Relaxed structures: Pnnm NiSb2(010) on P-1 Nb2Se9(010)

7 cells of NiSb2(010) on 2 of Nb2Se9(010), with [201] along [101]; the film is strained by +3.3% and −3.7% in the plane and +0.3% along its normal. The learned potential PET-MAD placed the film on the substrate, for up to three pairs of terminations. DFT then relaxed up to 6 Å on each side of the interface, with the rest of the substrate held and the rest of the film rigid, and the same atoms of each slab alone.

The interface (24 Nb, 28 Ni, 56 Sb and 108 Se atoms), relaxed in r2SCAN+rVV10:
216
Lattice="-7.5689 8.4455 0 -8.8387 -8.4455 0 0 0 50.4" pbc="T T F"
Se -11.124 -5.69 6.623
Se -10.489 2.755 6.623
Se -13.126 -2.942 7.418
Se -4.922 -2.942 7.418
Se -9.073 -5.712 7.728
Se -8.438 2.734 7.728
Nb -10.682 -3.836 8.271
Nb -10.047 4.61 8.271
Se -10.579 -1.28 8.529
Se -2.376 -1.28 8.529
Se -6.278 -3.959 9.067
Se -8.562 -2.669 9.134
Se -14.992 -0.459 9.13
Se -6.789 -0.459 9.13
Se -5.643 4.487 9.067
Se -7.927 5.777 9.134
Se -12.963 0.721 9.218
Se -4.759 0.721 9.218
Nb -12.888 -1.877 9.847
Nb -4.684 -1.877 9.847
Se -11.583 -4.346 10.426
Se -10.948 4.1 10.426
Se -7.773 -5.9 11.313
Se -7.138 2.545 11.313
Se -9.502 1.44 11.407
Se -1.298 1.44 11.407
Nb -14.061 0.196 11.512
Nb -5.857 0.197 11.512
Se -11.856 -1.081 12.203
Se -3.653 -1.081 12.203
Se -13.82 -2.324 12.282
Se -5.616 -2.324 12.282
Se -12.863 2.414 12.274
Se -4.659 2.414 12.274
Se -8.345 -0.38 12.397
Se -7.71 8.066 12.397
Se -10.024 -4.025 13.532
Se -9.39 4.42 13.532
Nb -8.916 -6.406 13.673
Nb -8.281 2.039 13.673
Se -13.91 1.209 14.029
Se -5.706 1.209 14.029
Se -7.989 -4.117 14.644
Se -7.354 4.329 14.644
Se -10.367 1.082 14.989
Se -2.163 1.082 14.989
Se -4.446 -4.244 15.604
Se -3.811 4.202 15.604
Nb -10.075 -5.074 15.96
Nb -9.44 3.372 15.96
Se -8.966 -7.455 16.102
Se -8.332 0.99 16.102
Se -10.011 -2.655 17.236
Se -9.376 5.791 17.236
Se -6.5 -1.953 17.43
Se -12.74 -0.711 17.351
Se -4.536 -0.711 17.351
Se -13.062 2.997 17.359
Se -4.858 2.997 17.359
Se -5.865 6.492 17.43
Nb -12.512 -3.228 18.143
Nb -4.309 -3.228 18.143
Se -8.817 -4.473 18.197
Se -8.182 3.973 18.197
Se -11.228 -5.588 18.332
Se -10.593 2.858 18.332
Se -15.004 1.2 19.57
Se -6.8 1.2 19.57
Se -9.211 0.085 19.705
Se -1.007 0.085 19.705
Nb -13.719 -1.159 19.759
Nb -5.515 -1.159 19.759
Se -11.528 -2.434 20.472
Se -3.324 -2.434 20.472
Se -12.535 1.061 20.543
Se -4.331 1.061 20.543
Se -5.288 -3.677 20.551
Se -4.653 4.769 20.551
Se -8.017 -1.733 20.666
Se -7.382 6.713 20.666
Se -9.696 -5.378 21.801
Se -9.061 3.068 21.801
Nb -8.588 -7.759 21.942
Nb -7.953 0.686 21.942
Se -13.582 -0.144 22.298
Se -5.378 -0.144 22.298
Se -7.661 -5.469 22.913
Se -7.026 2.976 22.913
Se -10.038 -0.271 23.258
Se -1.834 -0.271 23.258
Se -11.686 2.849 23.873
Se -3.483 2.849 23.873
Nb -9.746 -6.426 24.229
Nb -9.111 2.019 24.229
Se -8.003 -0.362 24.37
Se -7.368 8.083 24.37
Se -9.682 -4.007 25.505
Se -9.047 4.438 25.505
Se -12.411 -2.063 25.62
Se -4.207 -2.063 25.62
Se -12.733 1.644 25.628
Se -4.53 1.644 25.628
Se -5.515 5.11 25.685
Se -6.199 -3.244 25.774
Nb -12.161 -4.598 26.41
Se -7.86 2.611 26.441
Nb -11.558 3.874 26.397
Se -8.495 -5.824 26.479
Se -10.274 1.521 26.587
Se -1.986 1.525 26.621
Nb -13.428 -2.555 28.034
Se -9.147 -1.42 28.014
Se -14.774 -0.224 27.98
Se -8.428 6.752 28
Nb -5.15 -2.483 28.107
Se -5.931 0.143 28.135
Se -11.183 -3.7 28.731
Se -12.41 -0.177 28.671
Se -12.564 3.388 28.741
Se -3.749 -0.41 28.825
Se -4.242 3.375 28.831
Se -10.586 4.67 28.751
Se -7.041 4.972 28.78
Se -7.725 -3.112 28.9
Nb -7.574 -0.773 29.9
Se -9.059 1.264 29.988
Nb -7.081 7.152 30.215
Se -13.401 -1.58 30.575
Se -5.621 -2.139 31.062
Se -7.144 2.084 31.136
Se -8.045 -7.29 31.263
Se -1.723 -1.385 31.303
Sb -1.743 1.704 31.957
Sb -4.492 0.363 32.317
Sb -13.238 2.719 32.265
Sb -10.05 3.835 32.342
Sb -6.319 5.247 32.423
Sb -11.33 -2.381 32.492
Sb -8.024 -1.022 32.642
Ni -7.706 3.137 33.256
Ni -5.654 -1.634 33.434
Ni -2.167 -0.416 33.366
Ni -14.62 0.768 33.37
Ni -11.243 1.916 33.546
Ni -4.113 4.454 33.507
Ni -9.151 -2.958 33.622
Sb -6.833 -3.822 34.127
Sb -12.449 -0.191 34.139
Sb -10.605 -4.904 34.156
Sb -3.348 -2.535 34.165
Sb -8.974 1.157 34.202
Sb -5.376 2.415 34.198
Sb -7.297 7.327 34.178
Sb -7.805 -6.608 35.512
Sb -8.17 4.253 35.518
Sb -6.166 -0.613 35.646
Sb -2.62 0.606 35.588
Sb -13.457 -2.992 35.688
Sb -9.806 -1.798 35.694
Sb -11.8 3.007 35.659
Ni -10.119 -5.892 36.488
Ni -6.494 -4.679 36.531
Ni -12.102 -1.047 36.545
Ni -8.463 0.175 36.507
Ni -4.896 1.38 36.498
Ni -10.462 4.979 36.496
Ni -6.898 6.231 36.495
Sb -14.416 -0.211 37.342
Sb -7.195 2.2 37.342
Sb -8.792 -3.913 37.389
Sb -5.198 -2.682 37.392
Sb -1.629 -1.452 37.363
Sb -10.782 0.932 37.409
Sb -3.58 3.35 37.392
Sb -9.627 -6.911 38.772
Sb -6.021 -5.704 38.772
Sb -11.608 -2.085 38.772
Sb -8.002 -0.879 38.772
Sb -4.395 0.328 38.772
Sb -9.983 3.947 38.772
Sb -6.376 5.154 38.772
Ni -9.309 -2.862 39.647
Ni -5.702 -1.655 39.647
Ni -2.096 -0.449 39.647
Ni -14.897 0.758 39.647
Ni -11.29 1.964 39.647
Ni -7.683 3.171 39.647
Ni -4.077 4.377 39.647
Sb -10.619 -4.836 40.492
Sb -7.012 -3.629 40.492
Sb -3.405 -2.423 40.492
Sb -12.6 -0.01 40.492
Sb -8.993 1.197 40.492
Sb -5.386 2.403 40.492
Sb -7.368 7.229 40.492
Sb -7.747 -6.821 42.092
Sb -13.335 -3.201 42.092
Sb -9.729 -1.995 42.092
Sb -6.122 -0.788 42.092
Sb -2.516 0.418 42.092
Sb -11.71 2.831 42.092
Sb -8.103 4.037 42.092
Ni -10.085 -5.924 42.614
Ni -6.478 -4.717 42.614
Ni -12.066 -1.098 42.614
Ni -8.46 0.109 42.614
Ni -4.853 1.315 42.614
Ni -10.441 4.935 42.614
Ni -6.834 6.141 42.614
Sb -8.679 -4.179 43.731
Sb -5.072 -2.973 43.731
Sb -14.267 -0.56 43.731
Sb -10.66 0.647 43.731
Sb -7.053 1.853 43.731
Sb -3.447 3.06 43.731
Sb -9.035 6.679 43.731

The strained slab of Pnnm NiSb2(010) alone (28 Ni and 56 Sb atoms), relaxed in r2SCAN+rVV10:
84
Lattice="-7.5689 8.4455 0 -8.8387 -8.4455 0 0 0 25.6" pbc="T T F"
Sb -9.518 -7.108 7.135
Sb -11.499 -2.282 7.135
Sb -7.892 -1.075 7.135
Sb -4.286 0.131 7.135
Sb -13.48 2.544 7.135
Sb -9.873 3.751 7.134
Sb -6.267 4.957 7.134
Ni -9.292 -2.849 8.232
Ni -5.685 -1.642 8.232
Ni -2.078 -0.436 8.232
Ni -14.879 0.771 8.232
Ni -11.273 1.977 8.232
Ni -7.666 3.184 8.232
Ni -4.06 4.39 8.232
Sb -10.572 -4.947 8.785
Sb -6.965 -3.74 8.785
Sb -3.358 -2.534 8.785
Sb -12.553 -0.121 8.785
Sb -8.946 1.086 8.785
Sb -5.339 2.292 8.785
Sb -7.321 7.118 8.785
Sb -7.898 -6.539 10.334
Sb -13.486 -2.92 10.334
Sb -9.88 -1.713 10.334
Sb -6.273 -0.507 10.334
Sb -2.666 0.7 10.335
Sb -11.861 3.113 10.334
Sb -8.254 4.319 10.334
Ni -10.178 -5.788 11.234
Ni -6.571 -4.581 11.234
Ni -12.159 -0.962 11.234
Ni -8.552 0.245 11.234
Ni -4.946 1.451 11.234
Ni -10.533 5.071 11.234
Ni -6.927 6.277 11.234
Sb -8.871 -3.787 12.095
Sb -5.264 -2.58 12.095
Sb -1.658 -1.374 12.095
Sb -14.459 -0.167 12.095
Sb -10.852 1.039 12.095
Sb -7.245 2.246 12.095
Sb -3.639 3.452 12.095
Sb -9.681 -6.815 13.49
Sb -6.075 -5.608 13.49
Sb -11.662 -1.989 13.49
Sb -8.056 -0.782 13.49
Sb -4.449 0.424 13.49
Sb -10.037 4.043 13.49
Sb -6.43 5.25 13.49
Ni -9.363 -2.766 14.365
Ni -5.756 -1.559 14.365
Ni -2.15 -0.353 14.365
Ni -14.951 0.854 14.365
Ni -11.344 2.06 14.365
Ni -7.737 3.267 14.365
Ni -4.131 4.473 14.365
Sb -10.673 -4.74 15.21
Sb -7.066 -3.533 15.21
Sb -3.459 -2.327 15.21
Sb -12.654 0.086 15.21
Sb -9.047 1.293 15.21
Sb -5.441 2.499 15.21
Sb -7.422 7.325 15.21
Sb -7.801 -6.725 16.811
Sb -13.389 -3.105 16.811
Sb -9.783 -1.899 16.811
Sb -6.176 -0.692 16.811
Sb -2.57 0.514 16.811
Sb -11.764 2.927 16.811
Sb -8.157 4.134 16.811
Ni -10.139 -5.828 17.332
Ni -6.532 -4.621 17.332
Ni -12.12 -1.002 17.332
Ni -8.514 0.205 17.332
Ni -4.907 1.411 17.332
Ni -10.495 5.031 17.332
Ni -6.888 6.237 17.332
Sb -8.733 -4.083 18.45
Sb -5.126 -2.877 18.45
Sb -14.321 -0.464 18.45
Sb -10.714 0.743 18.45
Sb -7.107 1.949 18.45
Sb -3.501 3.156 18.45
Sb -9.089 6.775 18.45
